Relaxed structures from a DFT study of the reaction GaCl(g) → GaCl* (adsorption of a growth species) on clean Si(001)-2×1, with its top layer of As

They can include metastable forms and reference structures, such as a clean host or a free molecule. Learned potentials proposed many of the starting structures, and made any amorphous part.

A slab (As16ClGaH32Si96), relaxed in r2SCAN+rVV10 with the first 64 atoms held:
146
Lattice="15.3748 0 0 0 15.3748 0 0 0 25" pbc="T T F"
H 1.922 0.789 6
H 5.766 0.789 6
H 9.609 0.789 6
H 13.453 0.789 6
H 1.922 3.055 6
H 5.766 3.055 6
H 9.609 3.055 6
H 13.453 3.055 6
H 1.922 4.633 6
H 5.766 4.633 6
H 9.609 4.633 6
H 13.453 4.633 6
H 1.922 6.899 6
H 5.766 6.899 6
H 9.609 6.899 6
H 13.453 6.899 6
H 1.922 8.476 6
H 5.766 8.476 6
H 9.609 8.476 6
H 13.453 8.476 6
H 1.922 10.742 6
H 5.766 10.742 6
H 9.609 10.742 6
H 13.453 10.742 6
H 1.922 12.32 6
H 5.766 12.32 6
H 9.609 12.32 6
H 13.453 12.32 6
H 1.922 14.586 6
H 5.766 14.586 6
H 9.609 14.586 6
H 13.453 14.586 6
Si 1.922 1.922 6.968
Si 5.766 1.922 6.968
Si 9.609 1.922 6.968
Si 13.453 1.922 6.968
Si 1.922 5.766 6.968
Si 5.766 5.766 6.968
Si 9.609 5.766 6.968
Si 13.453 5.766 6.968
Si 1.922 9.609 6.968
Si 5.766 9.609 6.968
Si 9.609 9.609 6.968
Si 13.453 9.609 6.968
Si 1.922 13.453 6.968
Si 5.766 13.453 6.968
Si 9.609 13.453 6.968
Si 13.453 13.453 6.968
Si 0 1.922 8.327
Si 3.844 1.922 8.327
Si 7.687 1.922 8.327
Si 11.531 1.922 8.327
Si 0 5.766 8.327
Si 3.844 5.766 8.327
Si 7.687 5.766 8.327
Si 11.531 5.766 8.327
Si 0 9.609 8.327
Si 3.844 9.609 8.327
Si 7.687 9.609 8.327
Si 11.531 9.609 8.327
Si 0 13.453 8.327
Si 3.844 13.453 8.327
Si 7.687 13.453 8.327
Si 11.531 13.453 8.327
Si 3.888 0 9.685
Si 7.643 0 9.685
Si 11.574 0.001 9.683
Si 15.332 0.001 9.683
Si 3.883 3.843 9.683
Si 7.648 3.843 9.682
Si 11.572 3.843 9.682
Si 15.334 3.843 9.682
Si 3.887 7.688 9.686
Si 7.644 7.688 9.686
Si 11.573 7.688 9.684
Si 15.333 7.688 9.684
Si 3.884 11.531 9.684
Si 7.648 11.531 9.684
Si 11.57 11.531 9.684
Si 15.336 11.531 9.684
Si 1.922 -0.001 10.933
Si 9.609 -0.001 10.933
Si 1.921 3.848 10.939
Si 9.61 3.848 10.939
Si 1.923 7.688 10.939
Si 9.608 7.687 10.939
Si 1.924 11.524 10.944
Si 9.608 11.523 10.944
Si 13.453 0.002 11.148
Si 5.766 3.838 11.14
Si 13.453 3.839 11.141
Si 13.453 7.687 11.149
Si 5.766 11.54 11.143
Si 13.453 11.536 11.14
Si 5.766 7.69 11.156
Si 5.766 15.373 11.155
Si 1.921 1.922 12.23
Si 9.61 1.922 12.229
Si 1.913 5.771 12.242
Si 9.619 5.77 12.241
Si 1.916 9.601 12.25
Si 9.615 9.6 12.25
Si 1.922 13.452 12.231
Si 9.609 13.452 12.231
Si 5.766 1.922 12.567
Si 13.453 1.923 12.565
Si 5.766 5.753 12.555
Si 13.453 5.754 12.554
Si 5.765 9.626 12.561
Si 13.453 9.619 12.55
Si 5.766 13.452 12.574
Si 13.453 13.456 12.56
Si 0.17 1.924 13.744
Si 3.672 1.918 13.744
Si 7.859 1.918 13.744
Si 11.362 1.924 13.744
Si 3.684 5.742 13.736
Si 7.848 5.742 13.736
Si 3.669 13.449 13.749
Si 7.862 13.449 13.749
Si 0.166 13.453 13.739
Si 11.365 13.453 13.739
Si 0.152 5.776 13.751
Si 11.379 5.775 13.75
Si 0.149 9.602 13.75
Si 3.683 9.636 13.757
Si 7.847 9.637 13.757
Si 11.382 9.601 13.75
As 0.639 0 15.169
As 3.197 -0.001 15.173
As 8.334 -0.001 15.173
As 10.892 -0.001 15.169
As 0.638 3.847 15.172
As 3.198 3.838 15.174
As 8.334 3.838 15.173
As 10.893 3.847 15.172
As 0.546 7.689 15.182
As 3.222 7.668 15.158
As 8.309 7.668 15.158
As 10.985 7.689 15.181
As 0.625 11.532 15.165
As 3.182 11.54 15.197
As 8.351 11.541 15.197
As 10.908 11.532 15.166
Ga 5.766 8.017 15.923
Cl 5.766 9.78 17.231

A slab (As16ClGaH32Si96), relaxed in r2SCAN+rVV10 with the first 64 atoms held:
146
Lattice="15.3748 0 0 0 15.3748 0 0 0 25" pbc="T T F"
H 1.922 0.789 6
H 5.766 0.789 6
H 9.609 0.789 6
H 13.453 0.789 6
H 1.922 3.055 6
H 5.766 3.055 6
H 9.609 3.055 6
H 13.453 3.055 6
H 1.922 4.633 6
H 5.766 4.633 6
H 9.609 4.633 6
H 13.453 4.633 6
H 1.922 6.899 6
H 5.766 6.899 6
H 9.609 6.899 6
H 13.453 6.899 6
H 1.922 8.476 6
H 5.766 8.476 6
H 9.609 8.476 6
H 13.453 8.476 6
H 1.922 10.742 6
H 5.766 10.742 6
H 9.609 10.742 6
H 13.453 10.742 6
H 1.922 12.32 6
H 5.766 12.32 6
H 9.609 12.32 6
H 13.453 12.32 6
H 1.922 14.586 6
H 5.766 14.586 6
H 9.609 14.586 6
H 13.453 14.586 6
Si 1.922 1.922 6.968
Si 5.766 1.922 6.968
Si 9.609 1.922 6.968
Si 13.453 1.922 6.968
Si 1.922 5.766 6.968
Si 5.766 5.766 6.968
Si 9.609 5.766 6.968
Si 13.453 5.766 6.968
Si 1.922 9.609 6.968
Si 5.766 9.609 6.968
Si 9.609 9.609 6.968
Si 13.453 9.609 6.968
Si 1.922 13.453 6.968
Si 5.766 13.453 6.968
Si 9.609 13.453 6.968
Si 13.453 13.453 6.968
Si 0 1.922 8.327
Si 3.844 1.922 8.327
Si 7.687 1.922 8.327
Si 11.531 1.922 8.327
Si 0 5.766 8.327
Si 3.844 5.766 8.327
Si 7.687 5.766 8.327
Si 11.531 5.766 8.327
Si 0 9.609 8.327
Si 3.844 9.609 8.327
Si 7.687 9.609 8.327
Si 11.531 9.609 8.327
Si 0 13.453 8.327
Si 3.844 13.453 8.327
Si 7.687 13.453 8.327
Si 11.531 13.453 8.327
Si 3.886 0 9.684
Si 7.641 0 9.684
Si 11.572 -0.001 9.682
Si 15.334 -0.001 9.681
Si 3.886 3.844 9.686
Si 7.641 3.844 9.686
Si 11.574 3.843 9.682
Si 15.338 3.844 9.684
Si 3.886 7.687 9.686
Si 7.641 7.687 9.685
Si 11.574 7.689 9.682
Si 15.338 7.687 9.683
Si 3.886 11.531 9.684
Si 7.642 11.531 9.685
Si 11.572 11.531 9.682
Si 15.334 11.532 9.682
Si 1.922 0.001 10.934
Si 9.607 0 10.933
Si 1.925 3.849 10.942
Si 9.608 3.843 10.931
Si 1.925 7.682 10.941
Si 9.608 7.689 10.931
Si 1.922 11.53 10.934
Si 9.607 11.532 10.934
Si 13.455 3.841 11.142
Si 13.456 7.69 11.142
Si 13.453 11.534 11.143
Si 13.453 15.371 11.143
Si 5.764 0.002 11.155
Si 5.763 3.849 11.157
Si 5.764 7.682 11.157
Si 5.763 11.529 11.155
Si 1.921 1.922 12.231
Si 9.609 1.923 12.232
Si 1.939 5.766 12.249
Si 9.616 5.766 12.224
Si 1.921 9.609 12.231
Si 9.609 9.609 12.232
Si 1.921 13.453 12.229
Si 9.609 13.453 12.231
Si 13.465 5.766 12.548
Si 5.752 1.925 12.574
Si 13.457 1.916 12.554
Si 5.752 5.766 12.585
Si 5.753 9.605 12.574
Si 13.456 9.614 12.554
Si 5.761 13.453 12.569
Si 13.455 13.453 12.562
Si 0.163 1.921 13.738
Si 7.852 1.899 13.743
Si 11.371 1.914 13.734
Si 0.166 5.765 13.735
Si 7.859 5.768 13.734
Si 11.382 5.766 13.721
Si 0.163 9.612 13.738
Si 7.852 9.631 13.744
Si 11.371 9.615 13.734
Si 0.169 13.453 13.743
Si 3.669 13.453 13.749
Si 7.856 13.452 13.744
Si 11.365 13.453 13.741
Si 3.662 1.927 13.76
Si 3.675 5.766 13.793
Si 3.662 9.601 13.758
As 8.389 3.844 15.142
As 8.388 7.689 15.147
As 0.636 0.001 15.17
As 10.893 0 15.168
As 0.614 3.84 15.159
As 3.166 3.836 15.204
As 10.929 3.845 15.154
As 0.613 7.692 15.161
As 3.166 7.695 15.203
As 10.928 7.687 15.153
As 0.637 11.531 15.169
As 3.192 11.532 15.175
As 8.339 11.538 15.177
As 10.895 11.531 15.169
As 3.191 15.373 15.175
As 8.337 15.369 15.177
Cl 5.7 5.752 16.605
Ga 7.857 5.736 17.43

A slab (As16ClGaH32Si96), relaxed in r2SCAN+rVV10 with the first 64 atoms held:
146
Lattice="15.3748 0 0 0 15.3748 0 0 0 25" pbc="T T F"
H 1.922 0.789 6
H 5.766 0.789 6
H 9.609 0.789 6
H 13.453 0.789 6
H 1.922 3.055 6
H 5.766 3.055 6
H 9.609 3.055 6
H 13.453 3.055 6
H 1.922 4.633 6
H 5.766 4.633 6
H 9.609 4.633 6
H 13.453 4.633 6
H 1.922 6.899 6
H 5.766 6.899 6
H 9.609 6.899 6
H 13.453 6.899 6
H 1.922 8.476 6
H 5.766 8.476 6
H 9.609 8.476 6
H 13.453 8.476 6
H 1.922 10.742 6
H 5.766 10.742 6
H 9.609 10.742 6
H 13.453 10.742 6
H 1.922 12.32 6
H 5.766 12.32 6
H 9.609 12.32 6
H 13.453 12.32 6
H 1.922 14.586 6
H 5.766 14.586 6
H 9.609 14.586 6
H 13.453 14.586 6
Si 1.922 1.922 6.968
Si 5.766 1.922 6.968
Si 9.609 1.922 6.968
Si 13.453 1.922 6.968
Si 1.922 5.766 6.968
Si 5.766 5.766 6.968
Si 9.609 5.766 6.968
Si 13.453 5.766 6.968
Si 1.922 9.609 6.968
Si 5.766 9.609 6.968
Si 9.609 9.609 6.968
Si 13.453 9.609 6.968
Si 1.922 13.453 6.968
Si 5.766 13.453 6.968
Si 9.609 13.453 6.968
Si 13.453 13.453 6.968
Si 0 1.922 8.327
Si 3.844 1.922 8.327
Si 7.687 1.922 8.327
Si 11.531 1.922 8.327
Si 0 5.766 8.327
Si 3.844 5.766 8.327
Si 7.687 5.766 8.327
Si 11.531 5.766 8.327
Si 0 9.609 8.327
Si 3.844 9.609 8.327
Si 7.687 9.609 8.327
Si 11.531 9.609 8.327
Si 0 13.453 8.327
Si 3.844 13.453 8.327
Si 7.687 13.453 8.327
Si 11.531 13.453 8.327
Si 3.887 0.001 9.686
Si 7.646 0.001 9.686
Si 11.575 0 9.685
Si 15.333 0 9.684
Si 3.886 3.844 9.685
Si 7.642 3.843 9.684
Si 11.57 3.842 9.68
Si 15.336 3.842 9.68
Si 3.886 7.687 9.685
Si 7.642 7.688 9.683
Si 11.572 7.689 9.68
Si 15.337 7.69 9.679
Si 3.886 11.53 9.685
Si 7.646 11.53 9.686
Si 11.573 11.531 9.685
Si 15.332 11.531 9.684
Si 1.922 0.002 10.938
Si 9.611 0.003 10.938
Si 1.921 3.846 10.937
Si 9.607 3.843 10.932
Si 1.922 7.685 10.937
Si 9.608 7.689 10.931
Si 1.921 11.529 10.937
Si 9.611 11.529 10.94
Si 13.453 3.839 11.134
Si 13.456 7.692 11.134
Si 5.767 0.001 11.153
Si 13.455 -0.001 11.151
Si 5.764 3.845 11.153
Si 5.765 7.686 11.153
Si 5.766 11.53 11.154
Si 13.453 11.532 11.151
Si 1.921 1.926 12.236
Si 9.611 1.926 12.238
Si 1.914 5.765 12.237
Si 9.602 5.767 12.223
Si 1.921 9.606 12.236
Si 9.611 9.604 12.238
Si 1.923 13.453 12.233
Si 9.611 13.454 12.234
Si 13.457 5.765 12.529
Si 5.766 1.923 12.571
Si 13.458 1.924 12.563
Si 5.762 5.766 12.573
Si 5.765 9.608 12.571
Si 13.457 9.607 12.564
Si 5.766 13.453 12.57
Si 13.455 13.453 12.569
Si 11.371 1.916 13.747
Si 0.147 5.766 13.741
Si 3.667 5.766 13.748
Si 7.857 5.766 13.745
Si 11.38 5.766 13.708
Si 11.37 9.613 13.748
Si 0.171 13.452 13.747
Si 3.674 13.454 13.748
Si 7.859 13.453 13.748
Si 11.364 13.454 13.747
Si 0.168 1.921 13.751
Si 3.673 1.924 13.751
Si 7.859 1.926 13.752
Si 0.167 9.61 13.751
Si 3.673 9.606 13.751
Si 7.858 9.606 13.752
As 0.643 -0.001 15.178
As 3.198 0 15.175
As 8.334 0.001 15.178
As 10.888 0 15.178
As 3.196 3.845 15.18
As 8.335 3.849 15.18
As 0.63 3.854 15.175
As 10.902 3.864 15.153
As 0.63 7.677 15.174
As 3.193 7.685 15.178
As 8.333 7.683 15.182
As 10.901 7.667 15.155
As 0.644 11.532 15.177
As 3.199 11.531 15.177
As 8.335 11.531 15.175
As 10.89 11.532 15.178
Ga 13.196 5.753 16.399
Cl 12.821 5.737 18.551

A slab (As16ClGaH32Si96), relaxed in r2SCAN+rVV10 with the first 64 atoms held:
146
Lattice="15.3748 0 0 0 15.3748 0 0 0 25" pbc="T T F"
H 1.922 0.789 6
H 5.766 0.789 6
H 9.609 0.789 6
H 13.453 0.789 6
H 1.922 3.055 6
H 5.766 3.055 6
H 9.609 3.055 6
H 13.453 3.055 6
H 1.922 4.633 6
H 5.766 4.633 6
H 9.609 4.633 6
H 13.453 4.633 6
H 1.922 6.899 6
H 5.766 6.899 6
H 9.609 6.899 6
H 13.453 6.899 6
H 1.922 8.476 6
H 5.766 8.476 6
H 9.609 8.476 6
H 13.453 8.476 6
H 1.922 10.742 6
H 5.766 10.742 6
H 9.609 10.742 6
H 13.453 10.742 6
H 1.922 12.32 6
H 5.766 12.32 6
H 9.609 12.32 6
H 13.453 12.32 6
H 1.922 14.586 6
H 5.766 14.586 6
H 9.609 14.586 6
H 13.453 14.586 6
Si 1.922 1.922 6.968
Si 5.766 1.922 6.968
Si 9.609 1.922 6.968
Si 13.453 1.922 6.968
Si 1.922 5.766 6.968
Si 5.766 5.766 6.968
Si 9.609 5.766 6.968
Si 13.453 5.766 6.968
Si 1.922 9.609 6.968
Si 5.766 9.609 6.968
Si 9.609 9.609 6.968
Si 13.453 9.609 6.968
Si 1.922 13.453 6.968
Si 5.766 13.453 6.968
Si 9.609 13.453 6.968
Si 13.453 13.453 6.968
Si 0 1.922 8.327
Si 3.844 1.922 8.327
Si 7.687 1.922 8.327
Si 11.531 1.922 8.327
Si 0 5.766 8.327
Si 3.844 5.766 8.327
Si 7.687 5.766 8.327
Si 11.531 5.766 8.327
Si 0 9.609 8.327
Si 3.844 9.609 8.327
Si 7.687 9.609 8.327
Si 11.531 9.609 8.327
Si 0 13.453 8.327
Si 3.844 13.453 8.327
Si 7.687 13.453 8.327
Si 11.531 13.453 8.327
Si 3.886 0 9.685
Si 7.645 0 9.684
Si 11.575 0 9.685
Si 15.331 0 9.685
Si 3.882 3.843 9.682
Si 7.649 3.843 9.682
Si 11.571 3.843 9.684
Si 15.334 3.843 9.684
Si 3.885 7.687 9.684
Si 7.646 7.687 9.684
Si 11.575 7.687 9.684
Si 15.33 7.687 9.684
Si 3.882 11.532 9.682
Si 7.649 11.532 9.682
Si 11.572 11.531 9.684
Si 15.334 11.531 9.684
Si 1.922 0 10.935
Si 9.609 0 10.935
Si 1.922 3.85 10.942
Si 9.609 3.85 10.942
Si 1.921 7.688 10.936
Si 9.61 7.687 10.936
Si 1.922 11.525 10.942
Si 9.609 11.524 10.942
Si 5.765 3.836 11.138
Si 13.453 3.84 11.144
Si 5.766 7.687 11.148
Si 5.766 11.538 11.138
Si 13.453 11.535 11.144
Si 5.766 0 11.152
Si 13.453 0 11.154
Si 13.453 7.687 11.154
Si 1.921 1.923 12.232
Si 9.61 1.923 12.232
Si 1.913 5.774 12.245
Si 9.618 5.774 12.245
Si 1.913 9.601 12.244
Si 9.619 9.601 12.245
Si 1.921 13.452 12.232
Si 9.61 13.451 12.232
Si 5.765 5.753 12.548
Si 5.765 9.621 12.549
Si 5.765 1.923 12.567
Si 13.453 1.924 12.568
Si 13.453 5.755 12.559
Si 13.453 9.62 12.559
Si 5.765 13.452 12.567
Si 13.453 13.451 12.568
Si 0.171 1.925 13.747
Si 3.673 1.921 13.745
Si 7.857 1.921 13.745
Si 11.36 1.925 13.747
Si 3.688 5.748 13.736
Si 7.842 5.748 13.736
Si 3.688 9.627 13.736
Si 7.843 9.627 13.736
Si 0.171 13.45 13.747
Si 11.36 13.45 13.747
Si 3.673 13.454 13.745
Si 7.857 13.454 13.745
Si 0.155 5.778 13.756
Si 11.377 5.777 13.756
Si 0.154 9.598 13.755
Si 11.377 9.598 13.756
As 0.643 0 15.173
As 3.2 0 15.174
As 8.331 0 15.174
As 10.888 0 15.173
As 0.643 3.848 15.176
As 3.202 3.842 15.176
As 8.33 3.842 15.176
As 10.889 3.848 15.175
As 0.559 7.688 15.188
As 3.24 7.688 15.154
As 8.291 7.687 15.153
As 10.971 7.687 15.19
As 0.642 11.527 15.175
As 3.201 11.532 15.176
As 8.33 11.532 15.176
As 10.889 11.527 15.176
Ga 5.768 7.682 16.143
Cl 5.769 7.66 18.311

A slab (As16ClGaH32Si96), relaxed in r2SCAN+rVV10 with the first 64 atoms held:
146
Lattice="15.3748 0 0 0 15.3748 0 0 0 25" pbc="T T F"
H 1.922 0.789 6
H 5.766 0.789 6
H 9.609 0.789 6
H 13.453 0.789 6
H 1.922 3.055 6
H 5.766 3.055 6
H 9.609 3.055 6
H 13.453 3.055 6
H 1.922 4.633 6
H 5.766 4.633 6
H 9.609 4.633 6
H 13.453 4.633 6
H 1.922 6.899 6
H 5.766 6.899 6
H 9.609 6.899 6
H 13.453 6.899 6
H 1.922 8.476 6
H 5.766 8.476 6
H 9.609 8.476 6
H 13.453 8.476 6
H 1.922 10.742 6
H 5.766 10.742 6
H 9.609 10.742 6
H 13.453 10.742 6
H 1.922 12.32 6
H 5.766 12.32 6
H 9.609 12.32 6
H 13.453 12.32 6
H 1.922 14.586 6
H 5.766 14.586 6
H 9.609 14.586 6
H 13.453 14.586 6
Si 1.922 1.922 6.968
Si 5.766 1.922 6.968
Si 9.609 1.922 6.968
Si 13.453 1.922 6.968
Si 1.922 5.766 6.968
Si 5.766 5.766 6.968
Si 9.609 5.766 6.968
Si 13.453 5.766 6.968
Si 1.922 9.609 6.968
Si 5.766 9.609 6.968
Si 9.609 9.609 6.968
Si 13.453 9.609 6.968
Si 1.922 13.453 6.968
Si 5.766 13.453 6.968
Si 9.609 13.453 6.968
Si 13.453 13.453 6.968
Si 0 1.922 8.327
Si 3.844 1.922 8.327
Si 7.687 1.922 8.327
Si 11.531 1.922 8.327
Si 0 5.766 8.327
Si 3.844 5.766 8.327
Si 7.687 5.766 8.327
Si 11.531 5.766 8.327
Si 0 9.609 8.327
Si 3.844 9.609 8.327
Si 7.687 9.609 8.327
Si 11.531 9.609 8.327
Si 0 13.453 8.327
Si 3.844 13.453 8.327
Si 7.687 13.453 8.327
Si 11.531 13.453 8.327
Si 3.886 0 9.683
Si 7.641 0 9.685
Si 11.573 0.001 9.682
Si 15.333 0.001 9.682
Si 3.886 3.844 9.684
Si 7.641 3.844 9.685
Si 11.573 3.843 9.682
Si 15.332 3.843 9.682
Si 3.887 7.688 9.686
Si 7.641 7.688 9.686
Si 11.575 7.686 9.682
Si 15.338 7.688 9.684
Si 3.887 11.531 9.686
Si 7.641 11.531 9.686
Si 11.575 11.532 9.682
Si 15.338 11.531 9.684
Si 1.921 -0.001 10.933
Si 9.608 0.001 10.932
Si 1.921 3.844 10.933
Si 9.608 3.843 10.932
Si 1.925 7.692 10.941
Si 9.609 7.686 10.931
Si 1.925 11.526 10.941
Si 9.609 11.532 10.931
Si 13.453 0.003 11.145
Si 13.452 3.841 11.145
Si 13.455 7.685 11.143
Si 13.455 11.534 11.143
Si 5.763 -0.001 11.155
Si 5.763 3.845 11.154
Si 5.764 7.692 11.159
Si 5.764 11.526 11.159
Si 1.92 1.922 12.228
Si 9.609 1.922 12.23
Si 1.921 5.766 12.23
Si 9.609 5.765 12.23
Si 1.939 9.609 12.248
Si 9.615 9.609 12.225
Si 1.921 13.453 12.23
Si 9.609 13.453 12.23
Si 5.76 1.922 12.571
Si 13.454 1.922 12.564
Si 5.752 5.767 12.574
Si 13.455 5.761 12.557
Si 5.752 9.609 12.588
Si 13.463 9.609 12.551
Si 5.752 13.451 12.574
Si 13.455 13.458 12.557
Si 0.17 1.922 13.743
Si 3.667 1.922 13.748
Si 7.856 1.922 13.743
Si 11.362 1.922 13.741
Si 7.852 5.741 13.74
Si 0.164 5.764 13.737
Si 11.368 5.76 13.735
Si 0.167 9.609 13.735
Si 7.861 9.609 13.735
Si 11.379 9.609 13.724
Si 0.164 13.454 13.738
Si 7.852 13.478 13.74
Si 11.368 13.459 13.735
Si 3.66 5.771 13.757
Si 3.673 9.609 13.792
Si 3.661 13.446 13.758
As 8.384 7.683 15.143
As 8.384 11.535 15.144
As 0.635 -0.001 15.169
As 3.192 0.001 15.174
As 8.336 0.007 15.177
As 10.894 0 15.169
As 0.635 3.844 15.169
As 3.192 3.842 15.175
As 8.335 3.837 15.177
As 10.894 3.843 15.169
As 0.614 7.684 15.162
As 3.168 7.679 15.202
As 10.925 7.688 15.157
As 0.614 11.535 15.162
As 3.168 11.539 15.203
As 10.926 11.53 15.157
Cl 5.7 9.611 16.652
Ga 7.868 9.61 17.436

A slab (As16ClGaH32Si96), relaxed in r2SCAN+rVV10 with the first 64 atoms held:
146
Lattice="15.3748 0 0 0 15.3748 0 0 0 25" pbc="T T F"
H 1.922 0.789 6
H 5.766 0.789 6
H 9.609 0.789 6
H 13.453 0.789 6
H 1.922 3.055 6
H 5.766 3.055 6
H 9.609 3.055 6
H 13.453 3.055 6
H 1.922 4.633 6
H 5.766 4.633 6
H 9.609 4.633 6
H 13.453 4.633 6
H 1.922 6.899 6
H 5.766 6.899 6
H 9.609 6.899 6
H 13.453 6.899 6
H 1.922 8.476 6
H 5.766 8.476 6
H 9.609 8.476 6
H 13.453 8.476 6
H 1.922 10.742 6
H 5.766 10.742 6
H 9.609 10.742 6
H 13.453 10.742 6
H 1.922 12.32 6
H 5.766 12.32 6
H 9.609 12.32 6
H 13.453 12.32 6
H 1.922 14.586 6
H 5.766 14.586 6
H 9.609 14.586 6
H 13.453 14.586 6
Si 1.922 1.922 6.968
Si 5.766 1.922 6.968
Si 9.609 1.922 6.968
Si 13.453 1.922 6.968
Si 1.922 5.766 6.968
Si 5.766 5.766 6.968
Si 9.609 5.766 6.968
Si 13.453 5.766 6.968
Si 1.922 9.609 6.968
Si 5.766 9.609 6.968
Si 9.609 9.609 6.968
Si 13.453 9.609 6.968
Si 1.922 13.453 6.968
Si 5.766 13.453 6.968
Si 9.609 13.453 6.968
Si 13.453 13.453 6.968
Si 0 1.922 8.327
Si 3.844 1.922 8.327
Si 7.687 1.922 8.327
Si 11.531 1.922 8.327
Si 0 5.766 8.327
Si 3.844 5.766 8.327
Si 7.687 5.766 8.327
Si 11.531 5.766 8.327
Si 0 9.609 8.327
Si 3.844 9.609 8.327
Si 7.687 9.609 8.327
Si 11.531 9.609 8.327
Si 0 13.453 8.327
Si 3.844 13.453 8.327
Si 7.687 13.453 8.327
Si 11.531 13.453 8.327
Si 3.886 0.001 9.682
Si 7.645 0.001 9.682
Si 11.577 0 9.685
Si 15.333 0 9.684
Si 3.886 3.843 9.681
Si 7.645 3.843 9.682
Si 11.577 3.844 9.685
Si 15.333 3.844 9.683
Si 3.881 7.688 9.684
Si 7.644 7.686 9.682
Si 11.578 7.688 9.686
Si 15.332 7.688 9.686
Si 3.881 11.531 9.684
Si 7.644 11.532 9.682
Si 11.578 11.531 9.686
Si 15.332 11.531 9.686
Si 1.922 -0.001 10.933
Si 9.611 0.001 10.932
Si 1.922 3.844 10.933
Si 9.611 3.843 10.932
Si 1.919 7.692 10.941
Si 9.61 7.686 10.931
Si 1.918 11.526 10.941
Si 9.61 11.532 10.931
Si 5.766 0.003 11.145
Si 5.766 3.841 11.145
Si 5.763 7.685 11.143
Si 5.763 11.534 11.143
Si 13.455 -0.001 11.155
Si 13.456 3.845 11.155
Si 13.454 7.692 11.159
Si 13.454 11.526 11.159
Si 1.923 1.922 12.228
Si 9.61 1.922 12.23
Si 1.923 5.766 12.23
Si 9.61 5.766 12.23
Si 1.905 9.609 12.248
Si 9.603 9.609 12.225
Si 1.923 13.453 12.229
Si 9.61 13.453 12.23
Si 5.764 1.922 12.563
Si 13.458 1.922 12.571
Si 5.763 5.761 12.556
Si 13.467 5.768 12.574
Si 5.755 9.609 12.551
Si 13.466 9.609 12.588
Si 5.763 13.458 12.556
Si 13.467 13.451 12.575
Si 0.177 1.922 13.748
Si 3.674 1.922 13.743
Si 7.856 1.922 13.741
Si 11.362 1.922 13.743
Si 11.366 5.741 13.74
Si 3.68 5.764 13.737
Si 7.851 5.759 13.735
Si 3.677 9.609 13.734
Si 7.839 9.61 13.724
Si 11.357 9.609 13.734
Si 3.679 13.454 13.737
Si 7.851 13.459 13.735
Si 11.366 13.477 13.741
Si 0.183 5.772 13.757
Si 0.171 9.609 13.792
Si 0.183 13.447 13.757
As 10.834 7.684 15.144
As 10.834 11.534 15.144
As 0.652 0.002 15.175
As 3.209 -0.001 15.168
As 8.325 0.001 15.17
As 10.883 0.006 15.177
As 0.652 3.842 15.174
As 3.209 3.844 15.169
As 8.325 3.843 15.169
As 10.883 3.837 15.177
As 0.677 7.679 15.203
As 3.231 7.684 15.161
As 8.293 7.689 15.156
As 0.676 11.54 15.202
As 3.23 11.535 15.162
As 8.294 11.531 15.156
Cl 13.521 9.607 16.647
Ga 11.355 9.607 17.436
